Relaxed surfaces of LaBi3Se6 (P21/m)

Miller indices refer to the conventional cell with roughly a = 12.3 Å, b = 4.2 Å, c = 12.4 Å, beta = 108.6°. A slab's termination, or an adsorbate's site, needn't be the most stable one. Unless it was free, the lattice is the bulk crystal's, which may come from another functional.

A (212) slab (24 Bi, 8 La and 48 Se atoms), relaxed in r2SCAN+rVV10 with the first 30 atoms held:
80
Lattice="14.7826 0 0 1.5384 14.6226 0 0 0 26.281" pbc="T T F"
Se 14.858 8.6 11.355
Bi 1.636 11.004 11.391
Se 2.809 13.861 11.447
Se 12.282 3.627 11.623
Se 6.66 1.784 11.71
La 3.563 1.213 11.781
Se 4.467 4.264 11.756
Bi 9.663 2.739 11.86
Bi 6.123 6.879 12.042
Se 7.689 9.231 12.042
Se 8.632 5.392 13.049
Bi 10.198 7.744 13.049
Bi 6.658 11.883 13.232
Se 11.854 10.359 13.335
La 12.758 13.41 13.31
Se 9.661 12.839 13.381
Se 4.039 10.996 13.468
Se 13.512 0.762 13.644
Bi 14.685 3.619 13.701
Se 1.463 6.022 13.737
Se 12.512 6.475 14.06
Bi 14.073 8.879 14.096
Se 15.246 11.736 14.153
Se 9.936 1.502 14.329
Se 5.853 14.281 14.416
Se 2.121 2.139 14.462
La 2.755 13.711 14.487
Bi 7.317 0.614 14.565
Bi 3.777 4.754 14.748
Se 5.343 7.106 14.748
Se 0.238 0.108 7.909
Se 7.084 0.695 8.01
Se 12.871 2.514 7.953
Bi 9.679 1.561 8.107
La 1.24 3.026 8.161
Se 3.431 5.078 8.243
Se 6.206 10.356 8.415
Bi 4.583 8.202 8.546
Se 14.754 5.729 8.727
Se 2.353 10.775 8.739
Se 3.693 1.443 8.879
Bi 3.705 13.142 8.872
Se 8.981 3.906 9.067
Se 6.712 6.519 9.116
La 5.859 3.464 9.184
Bi 12.283 4.877 9.17
Bi 8.413 9.155 9.375
Se 10.077 11.366 9.444
La 13.518 0.858 10.392
Bi 8.882 13.962 10.423
Se 10.393 0.352 10.524
Se 11.072 7.544 10.467
Bi 12.365 10.042 10.575
Se 14.172 12.531 10.735
Bi 2.241 5.723 10.78
Se 6.289 13.157 10.796
Se 1.057 2.829 11.089
Se 3.776 8.175 11.157
Se 6.298 3.24 15.73
Bi 8.074 5.648 15.748
Bi 4.029 9.726 15.917
Se 7.309 10.748 15.979
La 10.306 11.349 15.963
Bi 12.398 1.344 16.132
Se 9.555 8.182 16.101
Se 12.682 13.283 16.332
Se 13.925 3.842 16.45
Se 1.551 8.855 16.355
Bi 11.773 6.725 16.674
Se 10.235 4.434 16.781
Se 12.734 9.728 16.785
Bi 6.473 13.137 16.943
La 15.111 11.521 16.983
Se 3.425 12.167 17.059
Se 9.094 14.016 17.083
Bi 1.452 2.403 17.177
Se 16.078 14.6 17.151
Se 3.045 4.864 17.502
Bi 5.187 3.31 18.186
Se 3.825 1.072 18.316

A (211) slab (24 Bi, 8 La and 48 Se atoms), relaxed in r2SCAN+rVV10 with the first 34 atoms held:
80
Lattice="12.8127 0 0 0.9318 14.7532 0 0 0 28.2369" pbc="T T F"
Se 4.694 11.087 11.937
La 2.841 13.501 12.028
Se 1.563 1.873 12.218
Bi 8.503 5.789 12.171
Bi 0.789 4.931 12.274
Se 5.996 7.607 12.445
Se 5.786 14.601 12.45
Se 12.951 7.596 12.693
Se 12.741 14.591 12.698
Bi 4.203 2.514 12.868
Se 3.429 5.571 12.925
Bi 9.302 1.656 12.972
La 3.082 8.696 13.115
Se 1.23 11.11 13.206
Se 7.107 3.363 13.47
Bi 11.318 12.458 13.755
Se 8.319 10.47 14.008
Se 9.064 14.164 14.229
Bi 6.065 12.176 14.482
Se 9.344 6.518 14.767
Se 3.34 13.524 15.031
La 0.556 1.184 15.122
Se 13.023 4.31 15.312
Bi 7.149 8.225 15.265
Bi 12.248 7.367 15.368
Se 3.5 2.285 15.544
Se 4.642 10.043 15.539
Se 10.456 2.274 15.792
Se 11.597 10.032 15.787
Bi 2.85 4.95 15.963
Se 2.075 8.007 16.019
Bi 7.949 4.092 16.066
La 1.729 11.133 16.209
Se 12.69 13.547 16.3
Se 11.011 5.577 7.882
Bi 8.829 7.093 8.417
Se 12.101 1.622 8.79
Se 6.004 8.598 8.845
Bi 10.034 3.404 9.112
La 4.229 10.976 9.108
Se 7.074 12.053 9.139
Se 3.853 14.116 9.197
Se 7.349 5.107 9.446
Bi 2.167 2.501 9.503
Se 1.542 5.166 9.606
Se 1.361 12.15 9.628
Bi 6.474 14.574 9.791
Se 4.772 3.113 9.986
La 4.502 6.23 10.117
Bi 11.782 14.198 10.051
Se 2.617 8.627 10.187
Se 8.505 0.838 10.447
Se 9.688 8.058 10.835
Bi 12.848 10.136 10.859
Bi 7.344 9.754 11.173
Se 10.521 11.703 11.205
Se 10.71 4.097 11.698
Se 5.742 5.784 16.539
Se 6.862 12.931 17.032
Bi 9.107 0.126 17.064
Se 6.763 1.823 17.402
Bi 4.535 14.498 17.378
Se 7.946 9.043 17.79
Se 1.021 1.254 18.05
La 11.949 3.651 18.12
Bi 5.601 10.436 18.186
Se 11.68 6.768 18.251
Bi 10.909 10.06 18.445
Se 2.097 4.715 18.631
Se 3.209 12.484 18.609
Bi 1.471 7.38 18.734
Se 9.103 4.774 18.79
Se 0.718 10.518 19.04
Bi 6.417 6.477 19.125
Se 10.309 12.581 19.098
La 13.154 13.658 19.129
Se 10.447 1.283 19.392
Se 4.35 8.259 19.447
Bi 7.622 2.788 19.82
Se 5.44 4.303 20.355

A (11-2) slab (24 Bi, 8 La and 48 Se atoms), relaxed in r2SCAN+rVV10:
80
Lattice="12.9036 0 0 -6.3007 13.2849 0 0 0 29.3605" pbc="T T F"
Se 3.098 3.257 7.759
Se 10.594 3.383 7.857
Se 3.806 7.187 7.854
Se 7.096 4.363 8.106
Bi 9.571 5.815 8.578
Bi 3.472 9.518 8.981
La 0.439 3.461 9.193
Bi 4.048 1.282 9.321
Se -3.53 9.11 9.277
Bi 4.779 5.105 9.396
Se -0.649 6.249 9.576
Se 3.021 12.878 9.636
Se 5.917 10.069 9.911
La 8.683 2.554 10.041
Bi -1.064 9.032 10.376
Se 1.791 1.135 10.744
Bi 5.473 12.617 10.877
Se -1.01 11.905 11.11
Se 5.555 2.641 11.156
Se 9.102 5.348 11.246
Se 11.431 2.501 11.35
Se 1.958 4.99 11.288
Se 2.095 9.161 11.361
Se 5.719 6.657 11.64
Bi 8.126 8.613 11.694
Bi 1.766 11.889 12.11
La -0.931 5.261 12.499
Se -4.782 11.226 12.716
Bi 2.848 2.88 12.811
Se -2.103 8.275 12.808
Se 8.087 1.665 13.032
Bi 3.4 7.019 13.091
Se 4.456 12.044 13.325
La 7.127 4.63 13.438
Bi -2.035 11.348 13.639
Bi 10.626 1.519 14.11
Se 0.507 3.1 14.308
Se 4.097 0.669 14.612
Se 9.959 4.491 14.691
Se 4.275 4.817 14.683
Se 0.565 7.022 14.677
Se 7.785 7.348 14.669
Se 0.744 11.17 14.749
Se 4.333 8.739 15.053
Bi 7.119 10.32 15.251
Bi 6.875 0.491 15.722
La -2.287 7.21 15.922
Se -5.917 13.081 16.036
Bi 1.44 4.821 16.269
Se -3.247 10.175 16.328
Bi 1.993 8.959 16.549
Se 9.622 0.614 16.644
Se 6.944 3.564 16.552
La 5.771 6.578 16.862
Bi -3.227 13.235 17.25
Bi 9.618 3.227 17.667
Se -0.878 5.182 17.721
Se 2.745 2.678 17.999
Se 6.313 9.339 18.011
Se 8.642 6.492 18.115
Se 2.883 6.849 18.073
Se -0.715 9.198 18.204
Se -0.45 13.22 18.25
Bi 5.97 12.507 18.484
Se 3.049 10.704 18.617
Bi 5.904 2.807 18.985
La -3.842 9.285 19.32
Se 11.827 1.77 19.449
Se -4.482 12.246 19.725
Se 5.489 5.59 19.785
Bi 0.061 6.735 19.965
Bi 0.792 10.558 20.04
Se 8.37 2.729 20.083
La 4.401 8.378 20.168
Bi 1.368 2.322 20.38
Bi 8.173 6.024 20.782
Se -2.256 7.477 21.255
Se 1.034 4.652 21.506
Se 7.15 8.457 21.504
Se 1.743 8.582 21.602

A (311) slab (24 Bi, 8 La and 48 Se atoms), relaxed in r2SCAN+rVV10 with the first 28 atoms held:
80
Lattice="12.8127 0 0 -0.4216 17.4657 0 0 0 26.1348" pbc="T T F"
Se 1.987 15.869 11.138
Bi 7.949 3.824 11.214
Se 10.456 1.986 11.267
Se 5.753 5.593 11.402
Se 7.991 8.927 12.119
Bi 5.796 10.696 12.307
Se 3.289 12.533 12.255
Se 11.336 16.116 12.383
Se 10.244 12.567 12.501
Bi 10.895 9.869 12.561
Bi 9.033 0.074 12.685
La 0.376 13.725 12.721
Se 6.779 1.837 12.849
Se 11.669 6.851 13.047
Se 0.722 10.615 13.088
Se 5.612 15.629 13.286
La 12.015 3.741 13.414
Bi 3.358 17.391 13.45
Se 2.147 4.899 13.634
Bi 1.496 7.596 13.574
Se 1.055 1.349 13.752
Bi 6.595 6.77 13.828
Se 9.102 4.932 13.88
Se 4.4 8.539 14.015
Se 6.638 11.873 14.733
Bi 4.443 13.641 14.921
Se 1.936 15.479 14.868
Se 10.404 1.597 14.997
Se 1.635 0.801 7.771
Se 8.413 9.834 8.194
Se 4.445 16.307 8.199
La 1.557 15.271 8.342
Bi 4.197 1.381 8.393
Bi 6.184 11.35 8.371
Se 3.316 12.876 8.506
Se 11.514 16.474 8.597
Se 7.205 2.651 8.815
Bi 9.328 1.038 8.875
Se 9.503 6.044 9.647
Bi 7.432 7.807 9.655
Se 4.691 9.539 9.667
Se 11.829 9.648 9.794
Se -0.086 13.124 9.831
La 1.906 10.75 10.149
Bi 12.11 6.993 10.231
Bi 10.311 14.727 10.214
Se 7.828 16.422 10.164
Se 0.206 3.902 10.474
La 0.635 0.884 10.582
Se 6.974 12.722 10.61
Bi 4.607 14.415 10.655
Se 2.136 7.657 10.781
Se 3.539 1.913 10.995
Bi 2.789 4.716 11.01
Bi 9.602 12.75 15.125
Se 8.853 15.553 15.14
Se 10.255 9.809 15.354
Bi 7.784 3.051 15.48
Se 5.417 4.744 15.525
La 11.756 16.581 15.553
Se 12.185 13.564 15.66
Bi 2.081 2.739 15.921
Bi 0.281 10.473 15.904
Se 4.563 1.044 15.971
La 10.486 6.716 15.985
Se 12.477 4.342 16.304
Se 0.562 7.818 16.341
Se 7.7 7.926 16.468
Bi 4.959 9.659 16.479
Se 2.888 11.422 16.488
Se 5.186 14.815 17.319
Bi 3.063 16.428 17.26
Se 0.877 0.992 17.538
Se 9.075 4.59 17.629
Bi 8.195 16.084 17.742
La 10.834 2.195 17.793
Bi 6.207 6.116 17.764
Se 7.947 1.159 17.936
Se 3.978 7.631 17.941
Se 10.756 16.664 18.364

A (013) slab (24 Bi, 8 La and 48 Se atoms), relaxed in r2SCAN+rVV10 with the first 38 atoms held:
80
Lattice="12.2132 0 0 -3.8172 16.98 0 0 0 28.87" pbc="T T F"
Se 8.755 7.912 12.524
Bi 9.224 10.74 12.521
Bi 1.67 13.51 12.457
Se 8.477 2.312 12.589
La -1.634 16.54 12.674
Se 5.479 5.381 12.848
Bi 5.954 8.165 12.799
Se -2.989 13.817 12.79
Se 1.857 2.707 13.018
Se 6.539 11.21 13.032
Se 2.917 8.536 13.201
Se 11.385 0.099 13.26
Bi 2.442 5.751 13.251
La 6.213 14.356 13.375
Bi 11.385 3.177 13.528
Se -0.359 6.004 13.525
Se -0.081 11.604 13.461
Bi 6.726 0.406 13.593
Se 0.695 15.283 14.382
Se 3.884 12.55 14.488
Se 8.755 4.849 15.345
Bi 9.224 7.676 15.342
Bi 1.67 10.446 15.277
Se 4.659 16.228 15.409
La -1.634 13.477 15.495
Bi 5.954 5.101 15.619
Se 9.224 10.753 15.61
Se 5.479 2.317 15.669
Se -1.96 16.623 15.838
Se 6.539 8.146 15.852
Se 2.917 5.472 16.022
Bi 2.442 2.688 16.071
Se 7.568 14.015 16.08
La 6.213 11.292 16.196
Bi 11.385 0.113 16.349
Se -0.359 2.94 16.346
Se -0.081 8.541 16.281
Bi 2.909 14.322 16.413
Se 3.645 1.662 7.836
Se 7.752 1.498 8.772
Bi 5.176 0.079 9.243
Se 8.801 11.11 9.802
La 1.854 2.705 9.961
Bi -3.052 13.897 10.026
Se -3.006 16.94 10.049
Se 5.638 8.487 10.102
Se 1.945 5.753 10.227
Bi 5.838 11.225 10.294
Se 6.488 14.348 10.296
Se 11.182 3.226 10.456
Bi 2.447 8.948 10.52
Se 3.018 11.611 10.465
La 10.038 0.468 10.587
Bi 6.897 3.197 10.624
Se -0.263 9.066 10.727
Se -0.085 14.821 10.666
Bi -0.64 6.391 10.804
Se 4.681 1.653 11.45
Se 3.869 15.631 11.722
Se 0.71 12.201 17.148
Se 3.715 9.2 17.42
Se 8.659 1.786 18.143
Bi 9.036 4.462 18.066
Bi 1.499 7.655 18.247
Se 4.663 13.012 18.204
Bi 5.949 1.904 18.35
La -1.642 10.384 18.283
Se 9.427 7.626 18.414
Se 1.56 16.221 18.405
Se 6.451 5.1 18.643
Se -1.909 13.484 18.574
Bi -1.26 16.607 18.576
Se 2.758 2.365 18.768
Se 7.585 10.893 18.821
Bi 7.631 13.936 18.844
La 6.542 8.147 18.909
Se 7.991 16.723 19.069
Bi 3.22 10.773 19.627
Se 0.644 9.354 20.098
Se 4.751 9.191 21.034

A (10-2) slab (12 Bi, 4 La and 24 Se atoms), relaxed in r2SCAN+rVV10:
40
Lattice="4.1642 0 0 0 23.6007 0 0 0 31.4982" pbc="T T F"
Se 1.041 10.467 8.23
Se 3.123 6.995 8.312
Se 3.123 15.089 9.048
Bi 1.041 16.867 9.038
Bi 1.041 8.112 9.64
Bi 3.123 11.757 9.72
Se 1.041 13.15 11.495
Se 3.123 9.9 11.64
Se 1.041 17.3 11.584
La 3.123 15.148 12.438
Se 1.041 23.381 13.497
La 1.041 10.952 13.713
Se 3.123 19.672 13.942
Bi 1.041 6.218 14.291
Se 3.123 4.396 14.488
Se 3.123 8.705 14.561
Se 3.123 12.912 14.599
Se 1.041 16.07 14.59
Bi 3.123 1.025 14.936
Bi 1.041 21.024 15.248
Bi 3.123 17.783 16.25
Bi 1.041 14.181 16.563
Se 1.041 2.293 16.899
Se 1.041 6.501 16.938
Se 3.123 22.736 16.908
Se 1.041 10.81 17.01
Bi 3.123 8.988 17.208
Se 1.041 19.134 17.556
La 3.123 4.254 17.785
Se 3.123 15.426 18.002
La 1.041 0.058 19.061
Se 1.041 5.306 19.858
Se 3.123 21.506 19.914
Se 3.123 2.056 20.003
Bi 1.041 3.449 21.778
Bi 3.123 7.094 21.859
Se 1.041 0.117 22.45
Bi 3.123 21.939 22.46
Se 1.041 8.211 23.186
Se 3.123 4.739 23.268

A (10-2) slab (18 Bi, 6 La and 36 Se atoms), relaxed in r2SCAN+rVV10:
60
Lattice="4.1642 0 0 0 23.6007 0 0 0 37.4495" pbc="T T F"
Se 3.123 7.281 7.797
Se 1.041 10.73 7.905
Se 3.123 15.342 8.937
Bi 1.041 17.121 9.023
Bi 1.041 8.308 9.196
Bi 3.123 11.959 9.439
Se 3.123 10.019 11.268
Se 1.041 13.246 11.309
Se 1.041 17.402 11.593
La 3.123 15.195 12.3
La 1.041 10.878 13.4
Se 1.041 23.505 13.805
Se 3.123 19.889 14.048
Se 3.123 8.539 14.129
Bi 1.041 6.128 14.437
Se 3.123 12.881 14.385
Se 1.041 16 14.524
Se 3.123 4.302 14.747
Bi 3.123 1.104 15.329
Bi 1.041 21.16 15.428
Bi 3.123 17.664 16.092
Bi 1.041 13.973 16.433
Se 1.041 10.755 16.561
Bi 3.123 8.972 16.871
Se 1.041 6.552 17.086
Se 1.041 2.357 17.224
Se 3.123 22.748 17.272
Se 1.041 18.941 17.508
Se 3.123 15.338 17.811
La 3.123 4.365 18.037
La 1.041 0.176 19.412
Se 1.041 12.803 19.639
Se 3.123 9.2 19.942
Se 3.123 2.184 20.226
Se 1.041 5.393 20.178
Se 3.123 21.589 20.363
Bi 1.041 19.169 20.578
Se 3.123 17.386 20.889
Bi 3.123 14.168 21.017
Bi 1.041 10.477 21.357
Bi 3.123 6.981 22.021
Bi 1.041 3.437 22.121
Se 1.041 0.239 22.702
Se 3.123 12.141 22.925
Bi 3.123 22.013 23.013
Se 1.041 15.26 23.065
Se 1.041 19.603 23.32
Se 1.041 8.252 23.402
Se 3.123 4.637 23.644
La 3.123 17.264 24.05
La 1.041 12.947 25.149
Se 3.123 10.739 25.856
Se 3.123 14.896 26.141
Se 1.041 18.122 26.181
Bi 1.041 16.183 28.011
Bi 3.123 19.833 28.253
Bi 3.123 11.021 28.426
Se 1.041 12.8 28.512
Se 3.123 17.411 29.545
Se 1.041 20.86 29.653

A (112) slab (24 Bi, 8 La and 48 Se atoms), relaxed in r2SCAN+rVV10 with the first 34 atoms held:
80
Lattice="12.9036 0 0 -0.9253 14.6742 0 0 0 28.6159" pbc="T T F"
Se 0.224 3.003 11.966
La 11.173 0.672 12.075
Se 3.438 4.934 12.087
Bi 4.663 7.791 12.078
La 3.074 1.776 12.233
Bi 8.659 9.331 12.23
Se 9.885 12.189 12.221
Se 0.195 14.119 12.342
Se 7.537 6.753 12.506
Bi -0.478 11.107 12.469
Se 11.311 8.478 12.707
Se 7.372 14.272 12.779
Bi 4.604 12.83 13.239
Se 9.703 3.15 13.399
Se 2.275 11.524 13.998
Bi 7.374 1.844 14.158
Se 4.607 0.403 14.618
Se 0.668 6.197 14.69
Bi 12.456 3.568 14.928
Se 4.441 7.921 14.891
Se 11.784 0.555 15.055
Se 2.094 2.486 15.176
Bi 3.319 5.343 15.167
La 8.904 12.898 15.164
Bi 7.315 6.883 15.319
Se 8.541 9.74 15.31
La 0.805 14.002 15.322
Se 11.754 11.671 15.431
Se 6.193 4.305 15.595
Bi 11.082 8.659 15.558
Se 9.967 6.029 15.796
Se 6.028 11.823 15.868
Bi 3.26 10.382 16.328
Se 8.359 0.702 16.488
Se 6.172 2.59 7.817
Se 3.468 11.114 8.572
Se 1.518 5.459 8.838
Bi 2.411 8.671 8.93
Se 7.218 12.832 8.882
La 12.618 3.088 9.118
Se 4.841 7.375 9.129
Bi 6.048 10.383 9.099
Se 12.219 0.005 9.231
Se 2.501 1.907 9.315
La 4.303 4.286 9.277
Bi 9.75 11.882 9.397
Se 9.008 9.226 9.524
Se 9.712 1.982 9.73
Se -0.182 10.987 9.718
Bi 0.906 13.612 9.665
Bi 6.849 1.024 9.835
Se 11.098 5.55 10.042
Bi 8.965 4.299 10.979
Se 3.642 14.038 10.961
Se 5.932 2.902 11.615
Bi 0.839 5.95 11.582
Se 1.994 8.651 11.634
Se 5.797 10.376 11.85
Se 0.924 9.108 17.111
Bi 5.154 14.111 17.264
Se 12.238 3.659 17.736
Bi 11.219 1.029 17.752
Se 2.373 12.64 17.773
Se 2.995 5.453 17.945
Bi 2.204 2.814 17.987
La 7.666 10.376 18.148
Se 9.434 12.758 18.133
Se -0.154 14.626 18.224
Bi 6.025 4.309 18.342
Se 7.136 7.31 18.364
La 12.169 11.504 18.393
Bi 9.578 6.12 18.513
Se 10.39 9.187 18.544
Se 4.803 1.845 18.612
Se 8.583 3.612 18.86
Se 4.32 9.437 19.271
Bi 1.746 8.404 19.55
Se 6.118 12.747 19.58
Bi 3.579 11.865 20.117
Se 0.822 10.515 20.833
